Relaxed surfaces of Pd6SnSbTe (I4mm)

Miller indices refer to the conventional cell with roughly a = 4.1 Å, c = 21.0 Å. A slab's termination, or an adsorbate's site, needn't be the most stable one. Unless it was free, the lattice is the bulk crystal's, which may come from another functional.

A (001) slab with CO added as an adsorbate (COPd24Sb4Sn4Te4), relaxed in RPBE with the first 20 atoms held:
38
Lattice="8.195 0 0 0 8.195 0 0 0 22.276" pbc="T T F"
Sb 2.049 2.049 5.888
Sb 6.146 2.049 5.888
Sb 2.049 6.146 5.888
Sb 6.146 6.146 5.888
Pd 2.049 0 7.607
Pd 6.146 0 7.607
Pd 0 2.049 7.607
Pd 4.097 2.049 7.607
Pd 2.049 4.097 7.607
Pd 6.146 4.097 7.607
Pd 0 6.146 7.607
Pd 4.097 6.146 7.607
Pd 2.049 2.049 9.629
Pd 6.146 2.049 9.629
Pd 2.049 6.146 9.629
Pd 6.146 6.146 9.629
Sn 0 0 9.654
Sn 4.097 0 9.654
Sn 0 4.097 9.654
Sn 4.097 4.097 9.654
Pd 4.097 2.027 11.593
Pd 2.027 4.097 11.593
Pd 6.168 4.097 11.593
Pd 4.097 6.168 11.593
Pd 2.006 0 11.694
Pd 6.188 0 11.694
Pd 0 2.006 11.694
Pd 0 6.189 11.694
Te 2.094 2.095 13.554
Te 6.101 2.094 13.553
Te 2.094 6.1 13.554
Te 6.101 6.101 13.553
Pd 4.097 0 13.711
Pd 0.001 4.097 13.711
Pd 4.098 4.097 13.656
Pd 0.003 0 14.063
C 8.188 0.001 15.988
O 8.177 0.001 17.143
